Relaxed surfaces of Li2CdSnS4 (Pmn21)

Miller indices refer to the conventional cell with roughly a = 7.9 Å, b = 6.9 Å, c = 6.4 Å. A slab's termination, or an adsorbate's site, needn't be the most stable one. Unless it was free, the lattice is the bulk crystal's, which may come from another functional.

A (010) slab (4 Cd, 8 Li, 16 S and 4 Sn atoms), relaxed in r2SCAN+rVV10:
32
Lattice="6.4209 0 0 0 7.8932 0 0 0 25.8307" pbc="T T F"
S 3.973 1.923 6.903
S 3.973 5.97 6.903
Li 6.294 1.984 7.342
Li 6.294 5.909 7.342
S 0.841 0 8.123
Sn 3.263 0 8.126
Cd 3.317 3.947 8.271
S 0.736 3.947 8.357
S 3.932 0 10.443
Cd 0.049 0 10.533
Sn 0.022 3.947 10.651
S 4.05 3.947 10.699
Li 3.258 1.936 11.703
Li 3.258 5.957 11.703
S 0.852 2.033 11.826
S 0.852 5.86 11.826
S 4.062 1.913 14.005
S 4.062 5.98 14.005
Li 0.048 2.011 14.128
Li 0.048 5.883 14.128
S 0.839 0 15.132
Sn 3.233 0 15.18
Cd 3.259 3.947 15.298
S 0.721 3.947 15.387
S 3.947 0 17.474
Cd 0.106 0 17.559
Sn 0.052 3.947 17.705
S 4.052 3.947 17.708
Li 3.083 1.962 18.489
Li 3.083 5.931 18.489
S 0.762 2.023 18.928
S 0.762 5.87 18.928

A (120) slab (8 Cd, 16 Li, 32 S and 8 Sn atoms), relaxed in r2SCAN+rVV10:
64
Lattice="6.4209 0 0 0 17.1906 0 0 0 27.9647" pbc="T T F"
S 3.979 0.667 6.93
Li 6.302 1.069 7.291
S 0.677 3.296 7.258
Cd 3.019 2.753 7.824
S 3.98 14.308 8.468
S 0.84 16.634 8.734
Sn 3.259 16.541 8.81
Li 6.307 14.491 8.886
Sn 0.066 4.241 9.392
S 4.057 4.208 9.518
S 0.753 6.461 9.601
Li 3.077 6.361 9.826
S 3.996 10.661 10.144
Li 6.335 10.87 10.478
Cd 3.32 13.05 10.571
S 0.743 13.106 10.607
S 3.924 0.392 10.882
Cd 0.053 0.451 10.945
S 0.861 2.83 11.208
Li 3.272 2.719 11.266
Li 0.09 7.153 11.787
S 4.088 7.256 11.793
S 0.861 9.41 12.039
Sn 3.262 9.489 12.091
Sn 0.034 14.048 12.703
S 4.06 14.066 12.769
Li 3.272 16.318 12.855
S 0.85 16.288 12.954
S 4.087 3.478 13.415
Li 0.083 3.587 13.394
Cd 3.268 5.879 13.743
S 0.733 5.864 13.761
Cd 0.057 10.381 14.221
S 3.944 10.396 14.204
Li 3.294 12.673 14.571
S 0.876 12.782 14.55
S 4.06 17.163 15.011
Li 0.062 17.133 15.11
S 0.85 2.194 15.195
Sn 3.245 2.212 15.262
Sn 0.052 6.771 15.874
S 4.071 6.85 15.926
S 0.877 9.004 16.171
Li 3.301 9.107 16.178
Li 0.062 13.541 16.698
S 4.072 13.43 16.757
Cd 3.264 15.809 17.02
S 0.713 15.868 17.083
Cd 0.11 3.21 17.393
S 3.953 3.154 17.358
Li 3.124 5.39 17.486
S 0.786 5.599 17.821
Li 6.288 9.899 18.139
S 3.963 9.799 18.364
S 0.846 12.052 18.447
Sn 3.276 12.019 18.573
Li 3.096 1.769 19.079
S 4.05 16.816 19.23
Sn 0.049 16.91 19.155
S 0.77 1.952 19.497
Cd 6.23 13.507 20.141
S 3.888 12.964 20.706
Li 3.091 15.191 20.673
S 0.769 15.593 21.034

A (230) slab (12 Cd, 24 Li, 48 S and 12 Sn atoms), relaxed in r2SCAN+rVV10:
96
Lattice="6.4209 0 0 0 27.3121 0 0 0 28.1715" pbc="T T F"
S 0.672 2.772 6.915
S 3.976 0.123 6.965
Li 6.299 0.569 7.265
Cd 3.013 2.313 7.557
S 0.747 6.239 8.776
Sn 0.063 4.009 8.893
S 4 10.718 8.874
S 0.837 26.463 8.913
S 4.053 3.999 9.025
Li 3.069 6.175 8.994
S 0.698 13.362 8.99
S 3.981 24.125 8.983
Sn 3.256 26.383 9.005
Li 6.335 11.128 9.184
Li 6.309 24.359 9.367
Cd 3.046 12.879 9.592
Li 0.091 7.316 10.805
S 4.08 7.381 10.797
S 0.848 9.612 10.754
S 3.922 0.394 10.909
S 0.863 2.853 10.878
Sn 3.252 9.623 10.88
Cd 0.052 0.458 10.962
Li 3.273 2.75 10.954
Sn 0.087 14.495 11.031
S 0.769 16.729 11.067
S 4.078 14.471 11.158
S 4 20.748 11.182
Cd 3.32 23.17 11.241
Li 3.093 16.629 11.324
S 0.742 23.224 11.265
Li 6.346 20.98 11.462
Cd 0.059 10.848 12.827
S 3.935 10.832 12.835
Li 0.092 3.935 12.916
S 0.732 6.246 12.911
Cd 3.266 6.23 12.909
S 4.096 3.816 12.954
S 0.88 13.244 12.956
Li 3.272 26.724 13.036
Li 3.302 13.181 13.076
S 0.851 26.705 13.137
Li 0.1 17.518 13.217
S 0.866 19.79 13.243
Sn 0.036 24.452 13.207
S 4.091 17.612 13.262
Sn 3.269 19.862 13.278
S 4.062 24.481 13.279
S 0.851 2.8 14.893
Sn 0.058 7.419 14.894
S 4.077 7.491 14.928
S 0.881 9.669 14.909
S 4.061 0.576 15.034
Sn 3.246 2.829 14.964
Li 3.311 9.764 14.955
Li 0.062 0.557 15.136
Li 0.092 14.1 15.095
S 4.09 14.037 15.215
S 0.885 23.465 15.217
S 0.725 16.449 15.337
Cd 3.27 16.433 15.345
S 3.942 21.035 15.26
Cd 0.055 21.051 15.263
Li 3.303 23.346 15.255
Li 3.135 6.301 16.71
Li 6.304 10.652 16.848
Cd 0.109 4.111 16.93
S 3.952 4.058 16.907
S 0.789 6.533 16.989
S 0.868 12.81 17.014
S 3.98 10.553 17.105
Sn 3.297 12.786 17.141
Li 0.063 24.532 17.217
Cd 3.262 26.823 17.21
Sn 0.041 17.658 17.292
S 4.073 24.429 17.294
S 0.711 26.887 17.263
S 4.059 17.669 17.418
S 0.87 19.9 17.374
Li 3.302 19.965 17.367
Cd 6.256 14.402 18.579
Li 3.099 2.922 18.804
Li 3.124 16.154 18.987
S 0.842 23.282 19.147
Sn 0.046 0.898 19.166
S 0.771 3.156 19.188
S 3.908 13.92 19.182
Li 6.28 21.107 19.178
S 4.048 0.818 19.258
S 0.789 16.563 19.298
Sn 3.273 23.272 19.278
S 3.957 21.042 19.396
Cd 6.223 24.968 20.614
Li 3.088 26.712 20.906
S 0.765 27.159 21.207
S 3.883 24.509 21.257

A (110) slab (4 Cd, 8 Li, 16 S and 4 Sn atoms), relaxed in r2SCAN+rVV10:
32
Lattice="6.4209 0 0 0 10.4215 0 0 0 23.7836" pbc="T T F"
S 0.687 2.293 6.967
S 4.006 10.126 7.514
Li 6.343 0.161 7.688
Cd 3.029 1.963 7.668
S 0.755 6.038 8.192
Li 3.074 5.971 8.47
Sn 0.079 3.86 8.697
S 4.073 3.85 8.857
S 0.86 9.543 9.601
Sn 3.262 9.55 9.729
Li 0.099 7.314 10.096
S 4.085 7.351 10.143
S 0.891 3.114 10.863
Li 3.305 3.036 11.02
Cd 0.059 0.775 11.336
S 3.938 0.723 11.387
S 0.728 6.71 12.397
Cd 3.269 6.657 12.447
Li 0.094 4.396 12.763
S 4.102 4.318 12.921
S 0.874 0.082 13.641
Li 3.31 0.119 13.687
Sn 0.052 8.304 14.055
S 4.07 8.311 14.183
S 0.863 3.582 14.927
Sn 3.29 3.573 15.087
Li 6.285 1.461 15.314
S 3.965 1.395 15.591
Cd 6.24 5.469 16.116
Li 3.133 7.271 16.096
S 0.795 7.728 16.269
S 3.897 5.139 16.817

A (100) slab (4 Cd, 8 Li, 16 S and 4 Sn atoms), relaxed in r2SCAN+rVV10:
32
Lattice="6.4209 0 0 0 6.8048 0 0 0 30.1921" pbc="T T F"
S 0.699 2.357 6.904
Li 2.963 2.067 7.01
Sn 0.094 1.205 8.821
S 4.068 1.326 8.946
S 0.682 5.667 8.855
Cd 2.983 6.004 9.607
S 0.866 2.271 10.882
Li 0.115 4.569 10.92
Li 3.261 2.299 11.011
S 4.128 4.535 11.242
Cd 0.053 1.087 12.942
S 0.866 5.487 13.045
S 3.929 1.14 13.055
Sn 3.252 5.652 13.197
S 0.878 2.273 15.065
Li 3.288 2.256 15.091
Li 0.078 4.549 15.101
S 4.088 4.532 15.127
Sn 0.042 1.153 16.995
S 4.076 1.317 17.147
S 0.719 5.665 17.137
Cd 3.264 5.718 17.251
S 0.918 2.269 18.95
Li 0.05 4.506 19.181
Li 3.325 2.236 19.272
S 4.077 4.533 19.311
Cd 6.194 0.801 20.586
S 0.857 5.479 21.246
S 3.893 1.138 21.337
Sn 3.304 5.599 21.371
Li 6.174 4.738 23.182
S 3.909 4.448 23.288

A (010) slab (6 Cd, 12 Li, 24 S and 6 Sn atoms), relaxed in r2SCAN+rVV10 with the first 16 atoms held:
48
Lattice="6.4209 0 0 0 7.8932 0 0 0 32.6356" pbc="T T F"
S 4.054 1.904 13.995
S 4.054 5.99 13.995
Li 0.011 1.986 14.068
Li 0.011 5.907 14.068
S 0.823 0 15.035
Sn 3.204 0 15.146
S 0.688 3.947 15.214
Cd 3.213 3.947 15.218
Cd 0.002 0 17.417
S 3.898 0 17.422
Sn 6.414 3.947 17.489
S 4.034 3.947 17.6
S 0.843 2.043 18.641
Li 3.222 1.96 18.568
S 0.843 5.85 18.641
Li 3.222 5.933 18.568
S 3.969 1.925 6.874
S 3.969 5.968 6.874
Li 6.298 1.988 7.29
Li 6.298 5.906 7.29
S 0.836 0 8.074
Sn 3.257 0 8.094
Cd 3.314 3.947 8.246
S 0.732 3.947 8.319
S 3.927 0 10.411
Cd 0.045 0 10.483
Sn 0.021 3.947 10.613
S 4.047 3.947 10.675
Li 3.261 1.933 11.683
Li 3.261 5.96 11.683
S 0.849 2.029 11.782
S 0.849 5.864 11.782
S 4.06 1.918 20.853
S 4.06 5.976 20.853
Li 0.05 2.014 20.953
Li 0.05 5.879 20.953
S 0.837 0 21.961
Sn 3.231 0 22.022
S 0.717 3.947 22.224
Cd 3.256 3.947 22.153
S 3.943 0 24.316
Cd 0.104 0 24.389
Sn 0.047 3.947 24.542
S 4.047 3.947 24.561
Li 3.088 1.959 25.345
Li 3.088 5.934 25.345
S 0.758 2.022 25.762
S 0.758 5.871 25.762
